Relaxed point defects in Ag2CdSiS4 (Pc)

Each is one defect in a periodic cell, named by the atoms that it adds and removes. Nearby atoms may have rearranged, and its site needn't be the most stable one. Unless it was free, the lattice is the bulk crystal's, which may come from another functional.

S in place of one Ag atom (Ag11Cd6S25Si6, charge +1), loosely relaxed in r2SCAN:
48
Lattice="-6.5923 6.8159 -0.0042 -6.6496 0 -7.9522 -6.535 -6.8159 7.9437" pbc="T T T"
Cd -9.903 1.946 -6.124
Ag -13.478 4.715 -6.004
Ag -9.919 5.75 -4.176
S -5.86 -0.737 -4.134
Si -6.651 1.248 -4.138
Si -13.15 1.358 -4.119
Ag -9.785 -0.962 -3.957
S -12.331 -0.589 -3.997
S -8.739 1.336 -3.978
S -5.938 2.149 -2.293
S -12.743 2.524 -2.252
Cd -13.222 -2.115 -2.152
Cd -6.811 -1.704 -2.021
Ag -16.648 2.111 -1.889
S -9.638 4.336 -1.888
S -9.242 -2.255 -1.789
S -10.729 2.568 -1.623
S -2.555 0.529 -0.204
Si -16.449 -1.309 -0.051
S -12.018 -1.295 -0.077
S -15.673 0.677 -0.056
Ag -13.204 -5.866 0.006
Si -3.516 -1.36 -0.015
Si -9.883 -1.273 0.002
S -9.063 0.661 0.027
Ag -6.574 1.098 -0.03
S -5.406 5.508 -0.044
S -5.617 -1.264 0.147
Ag -13.245 0.751 0.548
S -15.782 -2.357 1.679
S -9.304 4.535 1.717
S -9.271 -2.303 1.781
Cd -9.905 -4.773 1.935
Ag -13.324 -2.142 1.933
Cd -9.943 2.061 1.909
S -12.442 -4.575 2.084
S -5.792 2.322 2.094
Ag -6.835 -2.063 2.259
S -12.461 2.359 2.268
S -12.279 -0.667 3.733
S -8.68 -5.653 3.999
Ag -9.683 -0.943 3.963
Si -13.142 1.278 3.973
S -8.613 1.379 4.004
Cd -12.522 -2.206 5.639
S -5.891 -4.604 5.776
Ag -9.989 -4.697 5.977
S -9.124 -2.271 6.103

S in place of one Cd atom (Ag12Cd5S25Si6, charge +2), loosely relaxed in r2SCAN:
48
Lattice="-6.5923 6.8159 -0.0042 -6.6496 0 -7.9522 -6.535 -6.8159 7.9437" pbc="T T T"
Cd -10.077 2 -6.076
Ag -13.403 4.73 -5.969
S -5.911 -0.689 -4.091
Si -6.71 1.301 -4.06
Si -13.278 1.289 -4.01
S -8.842 1.256 -3.988
Ag -9.963 -1.043 -3.906
Ag -10.037 5.69 -3.828
S -5.985 2.228 -2.258
S -12.568 2.309 -2.27
Cd -13.21 -2.105 -2.055
Cd -6.737 -2.059 -2.106
Cd -6.63 4.686 -2.097
Ag -10.085 2.139 -1.957
S -9.258 -2.273 -1.754
S -9.178 4.544 -1.79
Ag -16.63 2.076 -1.739
S -2.534 0.772 -0.169
S -5.443 -1.241 -0.059
Si -3.318 -1.214 -0.061
S -9.162 0.773 -0.071
Ag -12.935 1.099 -0.059
Si -16.527 -1.391 0.049
S -12.059 -1.276 0.046
Si -9.915 -1.225 -0.004
Ag -6.626 1.029 -0.015
S -5.444 5.593 -0.016
Ag -13.163 -5.748 0.102
S -15.554 0.633 0.15
S -9.225 4.661 1.733
S -15.888 -2.325 1.835
S -9.199 -2.142 1.766
S -9.548 -5.154 1.918
Cd -9.884 2.194 1.937
Ag -13.403 -2.178 2.014
Ag -6.763 -1.973 1.971
S -12.453 2.344 2.124
S -12.533 -4.513 2.164
S -5.964 2.252 2.158
S -8.711 -5.715 3.728
Si -13.019 1.274 3.846
Ag -9.81 -1.018 3.906
S -12.374 -0.734 3.85
S -5.839 -0.698 3.913
S -8.777 1.296 4.056
S -5.946 -4.605 5.689
Ag -10.024 -4.672 5.847
S -9.129 -2.185 6.173

S in place of one Cd atom (Ag12Cd5S25Si6, charge +1, atomic moments summing to 0.7 μB), loosely relaxed in r2SCAN:
48
Lattice="-6.5923 6.8159 -0.0042 -6.6496 0 -7.9522 -6.535 -6.8159 7.9437" pbc="T T T"
Cd -10.055 1.999 -6.071
Ag -13.408 4.709 -5.97
S -5.924 -0.686 -4.09
Si -6.709 1.311 -4.075
Si -13.274 1.297 -4.01
S -8.845 1.255 -3.979
Ag -9.946 -1.045 -3.88
Ag -10.05 5.673 -3.844
S -5.99 2.232 -2.261
S -12.574 2.329 -2.272
Cd -13.21 -2.099 -2.052
Cd -6.754 -2.036 -2.11
Cd -6.636 4.69 -2.108
Ag -10.106 2.146 -1.961
S -9.176 4.543 -1.79
S -9.266 -2.278 -1.73
Ag -16.632 2.056 -1.714
S -2.543 0.765 -0.175
S -5.447 -1.257 -0.055
Si -3.32 -1.227 -0.064
S -9.161 0.775 -0.079
Ag -12.891 1.128 -0.06
Si -16.531 -1.403 0.029
S -12.064 -1.257 0.044
Si -9.918 -1.222 0.025
Ag -6.615 1.016 -0.02
S -5.448 5.586 -0.03
Ag -13.172 -5.753 0.114
S -15.518 0.581 0.127
S -9.243 4.665 1.741
S -15.896 -2.329 1.818
S -9.232 -2.133 1.794
S -9.509 -5.195 1.883
Cd -9.874 2.185 1.917
Ag -13.413 -2.154 2.03
Ag -6.792 -1.979 1.977
S -12.443 2.355 2.136
S -12.541 -4.493 2.171
S -5.947 2.248 2.155
S -8.688 -5.736 3.715
Ag -9.815 -0.969 3.944
S -12.365 -0.723 3.851
S -5.838 -0.688 3.918
Si -13.028 1.28 3.85
S -8.767 1.347 4.055
S -5.94 -4.6 5.695
Ag -10.024 -4.699 5.82
S -9.131 -2.216 6.159

S in place of one Si atom (Ag12Cd6S25Si5, charge +2), loosely relaxed in r2SCAN:
48
Lattice="-6.5923 6.8159 -0.0042 -6.6496 0 -7.9522 -6.535 -6.8159 7.9437" pbc="T T T"
Cd -10.003 2.142 -6.1
Ag -13.393 4.675 -5.849
S -5.834 -0.665 -4.061
Ag -9.931 -0.999 -3.953
Si -13.232 1.261 -4.035
S -6.623 1.265 -4.025
Ag -9.871 5.79 -3.961
S -8.721 1.24 -3.944
S -12.516 2.242 -2.265
S -5.986 2.229 -2.274
Cd -13.295 -2.111 -2.12
Cd -6.732 4.857 -2.053
Cd -6.707 -2.162 -2.004
Ag -16.683 2.109 -1.965
Ag -10.072 2.094 -1.924
S -9.222 -2.264 -1.813
S -9.235 4.555 -1.807
S -15.71 0.692 -0.105
S -9.117 0.714 -0.055
S -2.528 0.727 -0.064
Ag -13.137 -5.809 -0.037
Si -16.503 -1.283 -0.034
S -12.051 -1.298 -0.036
Si -9.91 -1.27 -0.041
S -5.452 -1.259 -0.01
Si -3.319 -1.26 -0.021
Ag -13.147 1.011 -0.029
S -5.462 5.505 0.039
Ag -6.576 1.007 0.068
Cd -9.781 -4.68 1.84
S -15.813 -2.233 1.768
S -9.261 -2.208 1.769
S -9.23 4.59 1.753
Cd -9.953 2.116 1.909
Ag -13.298 -2.117 1.976
Ag -6.764 -2.148 2.02
S -12.507 -4.575 2.199
S -12.495 2.241 2.154
S -5.879 2.283 2.16
S -12.383 -0.727 3.888
S -5.786 -0.717 3.873
Si -13.171 1.26 3.925
S -8.723 -5.54 3.963
Ag -9.826 -0.997 4.049
S -8.703 1.283 3.954
S -5.914 -4.571 5.715
Ag -10.066 -4.721 5.976
S -9.185 -2.303 6.162

S in place of one Si atom (Ag12Cd6S25Si5, charge +1, atomic moments summing to 0.7 μB), loosely relaxed in r2SCAN:
48
Lattice="-6.5923 6.8159 -0.0042 -6.6496 0 -7.9522 -6.535 -6.8159 7.9437" pbc="T T T"
Cd -10.004 2.123 -6.062
Ag -13.398 4.691 -5.853
S -5.776 -0.723 -4.062
Si -13.244 1.263 -4.027
S -6.611 1.271 -4.047
Ag -9.833 5.77 -3.959
Ag -9.936 -0.998 -3.946
S -8.862 1.271 -3.934
S -12.564 2.249 -2.248
Cd -13.29 -2.109 -2.101
Cd -6.69 -2.113 -2.056
S -5.952 2.245 -2.121
Cd -6.685 4.75 -2.056
Ag -16.669 2.112 -1.954
Ag -10.111 2.114 -1.907
S -9.214 -2.261 -1.807
S -9.217 4.553 -1.792
Ag -13.141 -5.809 -0.083
S -15.703 0.7 -0.087
S -9.117 0.717 -0.054
S -2.526 0.723 -0.053
Si -16.5 -1.274 -0.037
S -12.043 -1.284 -0.034
Si -9.905 -1.265 -0.039
S -5.448 -1.28 -0.008
Si -3.314 -1.258 -0.022
Ag -13.148 1.012 -0.018
S -5.454 5.522 0.031
Ag -6.566 1.01 0.061
S -15.808 -2.24 1.747
S -9.245 -2.214 1.758
S -9.232 4.59 1.758
Cd -9.863 -4.681 1.853
Cd -9.95 2.121 1.898
S -12.46 -4.554 2.043
Ag -13.299 -2.138 1.989
Ag -6.756 -2.143 2.02
S -12.491 2.239 2.149
S -5.892 2.274 2.17
S -12.4 -0.731 3.896
S -5.809 -0.72 3.886
Si -13.179 1.258 3.915
S -8.725 -5.535 3.954
Ag -9.845 -1.002 4.031
S -8.721 1.28 3.951
S -5.902 -4.565 5.69
Ag -10.038 -4.712 5.991
S -9.171 -2.28 6.152

Ag in place of one S atom (Ag13Cd6S23Si6, charge +1), relaxed in r2SCAN:
48
Lattice="-6.5923 6.8159 -0.0042 -6.6496 0 -7.9522 -6.535 -6.8159 7.9437" pbc="T T T"
S -12.103 5.539 -7.844
Cd -9.974 2.161 -5.905
Ag -13.469 4.707 -5.826
Ag -9.946 -1.205 -3.957
S -5.86 -0.73 -3.97
Si -13.262 1.199 -4.046
Si -6.652 1.242 -3.971
Ag -9.891 5.966 -3.952
S -8.805 1.135 -3.834
Ag -10.256 2.678 -2.444
S -12.635 2.161 -2.215
S -6.017 2.31 -2.217
Cd -13.317 -2.147 -2.099
Cd -6.699 -2.162 -2.036
Ag -16.635 1.986 -2.046
Cd -6.601 4.837 -2.017
Ag -3.546 2.009 -1.793
S -9.147 4.739 -1.769
S -9.226 -2.323 -1.741
Ag -8.922 0.797 -0.829
Ag -13.153 -5.795 -0.036
Si -16.503 -1.269 0.023
S -12.076 -1.321 -0.021
Si -9.953 -1.27 -0.007
S -5.478 -1.278 0.031
S -15.731 0.721 -0.046
Ag -6.127 1.162 -0.036
Si -3.334 -1.261 0.058
S -2.537 0.723 0.111
Ag -13.188 0.967 0.089
Cd -9.837 1.872 1.554
S -9.267 4.438 1.74
S -15.828 -2.199 1.834
S -9.275 -2.176 1.798
Cd -9.97 -4.672 1.903
Ag -6.787 -2.226 2.032
Ag -13.342 -2.132 2.026
S -12.541 -4.589 2.206
S -12.379 2.22 2.154
S -5.874 2.275 2.211
S -8.731 1.254 3.804
S -5.814 -0.769 3.885
S -12.404 -0.714 3.884
Si -13.152 1.283 3.915
S -8.697 -5.392 3.994
Ag -9.862 -0.998 4.146
S -5.871 -4.582 5.713
S -9.194 -2.311 6.225

Ag in place of one S atom (Ag13Cd6S23Si6, charge +3), relaxed in r2SCAN:
48
Lattice="-6.5923 6.8159 -0.0042 -6.6496 0 -7.9522 -6.535 -6.8159 7.9437" pbc="T T T"
S -12.152 5.55 -7.806
Cd -10.034 2.164 -6.093
Ag -13.546 4.649 -5.863
S -12.517 2.315 -5.677
S -5.859 -0.707 -4.066
Si -13.249 1.245 -3.977
Ag -9.954 -1.03 -3.946
S -8.847 1.283 -3.936
Ag -9.877 5.832 -3.826
Si -6.839 1.057 -3.722
S -5.675 2.616 -3.01
S -12.617 2.157 -2.156
Cd -6.71 -2.235 -2.109
Cd -13.436 -2.048 -2.093
Ag -16.681 2.142 -2.078
S -9.221 -2.289 -1.858
Ag -3.548 1.892 -1.852
Ag -10.177 2.1 -1.868
Cd -6.785 4.764 -1.893
S -9.262 4.504 -1.762
S -15.69 0.589 -0.319
Si -9.912 -1.321 -0.099
S -5.485 -1.275 -0.117
S -9.137 0.668 -0.106
S -12.031 -1.55 0.002
Si -16.551 -1.336 0.019
Si -3.362 -1.304 0.006
S -2.539 0.677 0.019
Ag -13.096 0.762 -0.026
Ag -6.754 0.699 0.632
Cd -9.055 -4.722 1.596
S -9.168 -2.209 1.728
S -15.856 -2.2 1.847
Cd -10.002 2.09 1.807
S -9.344 4.551 1.794
Ag -6.594 -2.101 2.022
Ag -13.49 -1.607 2.007
S -12.553 2.191 2.08
Ag -11.087 -3.001 3.06
S -8.722 -5.516 3.938
Si -13.181 1.313 3.929
S -8.724 1.311 3.855
S -12.408 -0.681 4.049
S -5.827 -0.731 3.95
Ag -9.897 -0.731 4.563
S -5.887 -4.45 5.636
S -9.265 -2.45 6.261
Ag -6.63 -6.004 7.404

Ag in place of one S atom (Ag13Cd6S23Si6, charge -1), loosely relaxed in r2SCAN:
48
Lattice="-6.5923 6.8159 -0.0042 -6.6496 0 -7.9522 -6.535 -6.8159 7.9437" pbc="T T T"
S -12.084 5.569 -7.918
Ag -13.457 4.953 -5.755
Cd -10.527 1.932 -5.472
Si -13.63 1.306 -4.063
Ag -10.332 -0.774 -3.997
S -5.371 -0.737 -4.05
Ag -8.481 1.193 -3.984
Si -6.179 1.28 -3.944
Ag -9.455 5.547 -3.916
Ag -10.584 1.711 -2.53
Cd -6.669 -1.939 -2.254
S -12.972 2.304 -2.274
S -5.513 2.268 -2.134
Cd -13.29 -2.187 -2.046
S -9.251 -2.124 -1.985
Cd -6.538 4.612 -2.043
Ag -16.678 2.181 -1.839
S -9.067 4.483 -1.616
S -9.264 0.877 -0.379
Si -9.907 -1.165 -0.188
Ag -6.655 1.008 -0.199
S -5.398 -1.248 -0.115
S -15.65 0.647 -0.082
Si -16.488 -1.324 0.018
S -12.035 -1.278 -0.038
Si -3.249 -1.191 0.018
Ag -13.111 1.011 0.019
S -2.603 0.82 0.269
Ag -13.314 -5.93 0.58
S -9.132 -2.072 1.581
S -15.836 -2.47 1.691
Cd -9.887 2.206 1.696
Cd -9.619 -4.595 1.808
Ag -6.633 -2.161 1.853
S -2.717 -2.128 1.884
Ag -13.374 -2.246 1.989
S -6.36 2.287 2.093
S -12.076 -4.463 2.225
S -12.441 2.247 2.155
S -8.627 -5.586 3.925
S -12.41 -0.771 3.868
S -6.224 -0.698 3.885
Si -13.095 1.251 3.942
S -9.089 1.274 3.907
Ag -9.889 -1.144 3.964
S -5.922 -4.633 5.774
Ag -9.559 -4.765 6.132
S -9.17 -2.235 6.142

Ag in place of one S atom (Ag13Cd6S23Si6, charge -3), loosely relaxed in r2SCAN:
48
Lattice="-6.5923 6.8159 -0.0042 -6.6496 0 -7.9522 -6.535 -6.8159 7.9437" pbc="T T T"
S -9.379 4.231 -6.199
Ag -13.332 4.916 -5.501
Cd -10.277 1.645 -5.299
S -4.891 -0.197 -4.779
Si -6.203 1.424 -4.326
Si -13.513 1.348 -3.99
Ag -10.503 -0.992 -3.894
Ag -8.289 0.479 -3.821
Ag -9.43 5.549 -3.772
Cd -7.119 -1.855 -2.703
Ag -10.431 1.489 -2.478
S -5.517 2.379 -2.458
S -12.785 2.406 -2.277
Cd -6.477 4.691 -2.105
Cd -13.204 -2.132 -1.845
S -9.703 -2.411 -1.702
Ag -16.734 1.865 -1.613
S -8.967 4.426 -1.61
Ag -6.804 0.528 -1.194
S -5.321 -1.45 -0.334
S -9.241 0.724 -0.25
Si -10.086 -1.266 -0.001
Si -3.24 -1.274 0.019
Ag -13.023 1.43 0.048
S -5.442 5.517 0.026
Si -16.497 -1.393 0.089
S -15.559 0.537 0.094
S -12.202 -1.002 0.177
S -2.601 0.744 0.252
Ag -13.271 -5.894 0.393
Ag -6.737 -1.753 1.611
S -9.214 -2.171 1.731
Cd -9.842 2.185 1.742
Cd -9.894 -4.777 1.912
S -12.32 -4.097 1.916
S -2.635 -2.161 1.883
S -6.163 2.215 2.173
Ag -13.63 -1.883 2.269
S -12.386 2.5 2.279
S -6.362 -0.759 3.938
S -12.292 -0.579 3.909
S -8.577 -5.478 3.987
Ag -9.744 -1.036 4.016
Si -13.071 1.412 3.982
S -8.995 1.434 4.013
S -5.936 -4.606 5.884
Ag -9.656 -4.748 6.21
S -9.131 -2.24 6.2

Ag in place of one S atom (Ag13Cd6S23Si6, charge +2, atomic moments summing to 0.5 μB), loosely relaxed in r2SCAN:
48
Lattice="-6.5923 6.8159 -0.0042 -6.6496 0 -7.9522 -6.535 -6.8159 7.9437" pbc="T T T"
S -12.152 5.559 -7.821
Cd -9.978 2.162 -6.058
Ag -13.515 4.645 -5.85
S -5.841 -0.661 -4.123
Si -13.243 1.237 -4.017
S -8.818 1.312 -3.977
Ag -9.921 -0.952 -3.893
Ag -9.919 5.854 -3.766
Si -6.909 0.931 -3.194
S -5.664 2.658 -3.123
Cd -6.626 -2.197 -2.237
S -12.647 2.153 -2.184
Cd -13.421 -2.044 -2.073
Ag -16.628 2.16 -2.115
Ag -10.186 2.076 -1.993
Cd -6.734 4.647 -1.881
S -9.173 -2.272 -1.849
Ag -3.746 1.885 -1.804
S -9.227 4.483 -1.741
S -15.714 0.613 -0.299
S -5.47 -1.351 -0.119
Si -9.89 -1.3 -0.108
S -9.173 0.706 -0.116
S -12.014 -1.547 0.023
Si -16.556 -1.329 0.024
Si -3.351 -1.315 0.008
S -2.583 0.691 -0.022
Ag -13.111 0.759 -0.031
Ag -6.715 0.714 0.444
Cd -9.118 -4.735 1.658
S -9.147 -2.196 1.717
Cd -10.002 2.137 1.803
S -9.321 4.588 1.817
S -15.879 -2.179 1.857
Ag -6.587 -2.09 2.024
Ag -13.52 -1.603 2.008
S -12.564 2.186 2.086
S -5.858 2.27 2.211
Ag -11.12 -3.001 2.945
S -8.723 1.263 3.818
S -5.815 -0.742 3.949
Si -13.177 1.317 3.947
S -8.718 -5.492 4.003
S -12.42 -0.679 4.053
Ag -9.91 -0.775 4.56
S -5.854 -4.447 5.649
S -9.249 -2.465 6.288
Ag -6.676 -6.012 7.402

Ag in place of one S atom (Ag13Cd6S23Si6, charge -2, atomic moments summing to 0.5 μB), loosely relaxed in r2SCAN:
48
Lattice="-6.5923 6.8159 -0.0042 -6.6496 0 -7.9522 -6.535 -6.8159 7.9437" pbc="T T T"
S -12.065 5.568 -7.891
Ag -6.84 0.767 -7.128
Ag -13.382 4.846 -5.624
Cd -10.341 1.799 -5.363
S -5.108 -0.608 -4.237
Si -13.59 1.375 -4.106
Ag -10.466 -0.901 -3.979
Si -6.144 1.279 -3.978
Ag -9.276 5.477 -3.933
Ag -8.409 0.779 -3.752
Cd -6.967 -1.493 -2.524
Ag -10.611 1.593 -2.517
S -12.915 2.531 -2.437
S -5.505 2.284 -2.154
Cd -13.263 -2.158 -1.966
Cd -6.462 4.651 -2.047
S -9.496 -2.316 -1.841
Ag -16.735 1.973 -1.717
S -8.972 4.444 -1.627
S -5.345 -1.387 -0.293
S -9.288 0.801 -0.347
Ag -6.672 0.844 -0.277
Ag -13.031 1.272 -0.256
Si -10.031 -1.222 -0.122
Si -16.476 -1.355 0.047
Si -3.23 -1.246 -0.013
S -15.59 0.596 0.016
S -12.162 -1.127 0.07
S -2.597 0.773 0.24
S -15.824 -2.566 1.668
S -9.191 -2.077 1.65
Ag -6.654 -2.005 1.707
Cd -9.953 2.203 1.671
Cd -9.705 -4.602 1.818
S -2.684 -2.157 1.869
S -6.223 2.215 2.018
Ag -13.442 -2.103 2.129
S -12.496 2.319 2.111
S -12.163 -4.347 2.22
S -8.633 -5.558 3.917
S -12.354 -0.674 3.898
S -6.336 -0.7 3.89
Si -13.111 1.33 3.913
S -9.062 1.405 3.904
Ag -9.82 -1.038 3.978
S -5.947 -4.604 5.762
Ag -9.539 -4.749 6.142
S -9.168 -2.214 6.142

Ag in place of one Cd atom (Ag13Cd5S24Si6, charge -1), relaxed in r2SCAN:
48
Lattice="-6.5923 6.8159 -0.0042 -6.6496 0 -7.9522 -6.535 -6.8159 7.9437" pbc="T T T"
Cd -9.975 2.129 -6.056
Ag -13.382 4.709 -5.94
S -5.86 -0.714 -4.045
Si -13.231 1.267 -4.017
S -8.796 1.26 -3.985
Si -6.654 1.278 -4.041
Ag -9.878 5.886 -3.953
Ag -9.905 -1.036 -3.926
S -12.559 2.247 -2.235
S -5.976 2.233 -2.237
Cd -13.278 -2.12 -2.068
Cd -6.681 -2.1 -2.086
Cd -6.661 4.704 -2.106
Ag -16.656 2.099 -1.868
Ag -10.081 2.122 -1.947
S -9.208 -2.257 -1.787
S -9.21 4.565 -1.81
Si -16.479 -1.259 -0.062
S -9.122 0.732 -0.064
S -2.525 0.712 -0.057
Ag -13.13 -5.787 0.02
S -12.034 -1.265 -0.015
Si -9.894 -1.266 -0.004
S -5.441 -1.291 -0.004
Si -3.307 -1.267 -0.034
S -15.692 0.686 -0.048
Ag -13.172 1.014 0.039
Ag -6.571 1.007 0.004
S -5.44 5.529 -0.034
S -9.252 -2.251 1.743
S -15.842 -2.232 1.742
S -9.225 4.579 1.745
Ag -10.013 -4.714 1.833
Cd -9.936 2.104 1.909
Ag -13.35 -2.126 2.029
Ag -6.788 -2.123 2.028
S -12.512 -4.552 2.173
S -5.88 2.247 2.168
S -12.452 2.265 2.182
S -8.691 -5.49 3.893
S -12.369 -0.709 3.894
S -5.806 -0.721 3.907
Si -13.186 1.268 3.941
Ag -9.801 -1.034 3.967
S -8.71 1.296 3.978
S -5.884 -4.572 5.724
Ag -10.012 -4.758 5.946
S -9.161 -2.301 6.135

Cd in place of one S atom (Ag12Cd7S23Si6, charge +2), relaxed in r2SCAN:
48
Lattice="-6.5923 6.8159 -0.0042 -6.6496 0 -7.9522 -6.535 -6.8159 7.9437" pbc="T T T"
S -12.064 5.565 -7.903
Cd -9.989 2.182 -6.012
Ag -13.243 4.698 -5.844
Si -13.213 1.163 -4.085
Si -6.614 1.241 -4.027
Ag -9.908 -1.142 -3.874
S -5.82 -0.721 -3.94
S -8.78 1.167 -3.924
Ag -9.848 5.815 -3.932
Ag -10.251 2.732 -2.567
S -12.586 2.13 -2.269
Ag -16.661 1.83 -2.203
S -6.067 2.308 -2.236
Cd -13.322 -2.174 -2.144
Cd -6.669 -2.218 -2.062
Cd -6.56 4.858 -2.061
S -9.198 -2.526 -1.873
Ag -3.605 2.017 -1.842
S -9.092 4.674 -1.726
Cd -8.752 0.786 -1.052
Si -9.897 -1.395 -0.177
S -12.014 -1.319 -0.129
S -15.683 0.703 -0.124
Ag -6.02 1.09 -0.102
Ag -13.157 -5.788 -0.025
S -5.447 -1.355 0.035
Si -16.466 -1.277 -0.022
Si -3.313 -1.233 0.036
S -2.535 0.753 0.017
Ag -13.149 0.924 0.034
S -9.288 -2.217 1.683
Cd -9.922 -4.726 1.836
S -15.791 -2.206 1.791
S -9.088 4.672 1.778
Ag -13.301 -2.15 1.891
Ag -6.858 -2.145 2.041
S -12.564 2.239 2.145
S -5.889 2.237 2.147
S -12.485 -4.589 2.171
Cd -10.156 2.593 2.594
S -8.683 0.969 3.745
S -12.45 -0.729 3.802
S -5.761 -0.799 3.859
Si -13.245 1.246 3.928
S -8.777 -5.469 3.983
Ag -9.96 -1.216 4.083
S -5.887 -4.624 5.69
S -9.18 -2.359 6.194

Cd in place of one S atom (Ag12Cd7S23Si6, charge +4), loosely relaxed in r2SCAN:
48
Lattice="-6.5923 6.8159 -0.0042 -6.6496 0 -7.9522 -6.535 -6.8159 7.9437" pbc="T T T"
Cd -10.057 2.161 -6.067
Ag -13.572 4.669 -5.881
S -12.528 2.347 -5.681
S -5.874 -0.703 -4.097
S -12.461 -0.701 -4.017
Si -13.248 1.272 -3.985
Ag -9.94 -1.002 -3.928
S -8.854 1.316 -3.912
Ag -9.918 5.871 -3.813
Si -6.854 1.049 -3.734
S -5.726 2.569 -2.854
Ag -16.711 2.219 -2.15
S -12.622 2.183 -2.162
Cd -6.71 -2.212 -2.105
Cd -13.404 -2.021 -2.122
Cd -6.879 4.779 -1.93
S -9.225 -2.275 -1.847
Ag -3.486 1.738 -1.848
Ag -10.183 2.079 -1.828
S -9.33 4.508 -1.773
S -15.669 0.482 -0.501
Si -9.964 -1.334 -0.095
S -5.506 -1.238 -0.12
S -9.149 0.628 -0.089
Ag -13.015 0.775 -0.067
S -12.06 -1.58 0.018
Si -16.601 -1.377 -0.019
Si -3.39 -1.305 0.018
S -2.519 0.653 0.088
S -5.538 5.512 0.096
Ag -6.787 0.71 0.683
Cd -8.799 -4.797 1.349
S -9.144 -2.33 1.682
S -15.908 -2.191 1.815
Cd -9.984 2.107 1.782
S -9.368 4.555 1.805
Ag -6.602 -2.049 2.017
Ag -13.576 -1.542 1.963
S -12.554 2.219 2.061
Cd -10.454 -3.064 3.691
S -8.77 -5.476 3.812
S -8.724 1.304 3.831
Si -13.195 1.339 3.899
S -12.469 -0.685 3.991
Ag -10.073 -0.529 4.8
S -5.929 -4.448 5.622
S -9.261 -2.521 6.203
Ag -6.647 -6.04 7.347

Cd in place of one S atom (Ag12Cd7S23Si6, charge -2), loosely relaxed in r2SCAN:
48
Lattice="-6.5923 6.8159 -0.0042 -6.6496 0 -7.9522 -6.535 -6.8159 7.9437" pbc="T T T"
Ag -13.453 4.93 -5.884
Cd -10.442 2.053 -5.572
Ag -8.629 0.108 -4.236
Si -6.289 0.878 -3.951
Si -13.564 1.374 -4.024
S -11.8 5.81 -4.013
S -12.547 -0.5 -3.923
Cd -8.514 2.848 -3.644
Ag -9.194 5.558 -3.522
Ag -10.602 1.345 -2.718
Cd -6.613 4.558 -2.516
S -5.634 2.007 -2.21
S -12.919 2.296 -2.191
Cd -13.31 -2.094 -2.079
Cd -6.588 -1.97 -2.066
S -9.23 -2.01 -2.011
Ag -16.669 2.361 -1.988
S -9.158 4.367 -1.033
Si -16.603 -1.346 -0.257
S -15.811 0.659 -0.262
S -9.423 0.866 -0.293
S -5.565 5.394 -0.301
Si -9.979 -1.215 -0.189
Ag -6.87 1.076 -0.144
S -12.095 -1.43 0.058
S -5.547 -1.136 0.125
Ag -13.252 0.845 0.073
Si -3.404 -1.157 0.349
S -2.658 0.861 0.306
Ag -13.316 -6.126 0.411
S -15.938 -2.379 1.434
S -9.14 -2.275 1.478
Cd -9.95 2.402 1.744
Cd -9.802 -4.773 1.79
S -12.538 2.417 2.029
S -6.308 2.342 2.114
Ag -6.75 -1.963 2.241
S -12.277 -4.705 2.251
S -2.854 -1.908 2.286
Ag -13.618 -2.308 2.514
Ag -9.627 -1.222 3.701
S -12.112 -0.52 3.652
Si -13.035 1.35 3.82
S -9.018 1.279 3.846
S -8.587 -5.638 3.866
S -5.937 -4.543 5.676
S -9.209 -2.296 5.912
Ag -9.646 -4.845 6.053

Cd in place of one S atom (Ag12Cd7S23Si6, charge -4), relaxed in r2SCAN:
48
Lattice="-6.5923 6.8159 -0.0042 -6.6496 0 -7.9522 -6.535 -6.8159 7.9437" pbc="T T T"
Ag -13.056 4.653 -5.774
Cd -9.872 2.037 -5.689
Si -13.201 1.057 -4.35
Ag -10.174 -0.766 -4.099
Si -6.581 1.086 -3.862
Ag -10.098 5.821 -3.82
S -5.992 -0.9 -3.684
S -8.708 1.344 -3.538
S -12.323 1.604 -2.553
Cd -12.915 -2.205 -2.489
S -5.675 2.22 -2.277
Cd -6.378 4.635 -2.218
S -10.063 -2.386 -2.097
Ag -16.549 1.859 -2.092
S -8.832 4.848 -1.774
Ag -10.738 3.135 -1.124
Cd -13.894 3.348 -0.821
Cd -9.072 0.738 -0.621
Si -10.504 -1.35 -0.239
S -5.004 -1.202 -0.228
Ag -6.477 1.021 -0.164
S -12.669 -1.444 -0.087
Si -16.397 -1.339 -0.064
S -15.62 0.633 -0.091
Si -2.98 -0.982 0.011
S -5.344 5.402 -0.036
Ag -12.948 -5.933 0.099
S -2.308 1.033 0.098
Ag -11.864 1.019 0.324
Ag -7.576 -1.257 0.902
Cd -9.682 2.536 1.411
S -9.818 -2.266 1.648
Cd -9.866 -4.752 1.808
S -15.882 -2.259 1.812
S -2.302 -1.863 1.838
S -5.722 2.195 1.979
Ag -13.398 -2.395 2.131
S -12.475 -4.761 2.285
S -12.493 2.448 2.407
S -6.147 -1.009 3.217
S -8.682 1.414 3.561
S -12.348 -0.738 3.746
S -8.729 -5.642 3.895
Si -13.173 1.238 3.924
Ag -9.794 -0.8 4.056
S -5.97 -4.781 5.8
Ag -9.733 -4.678 6.002
S -9.066 -2.22 6.062
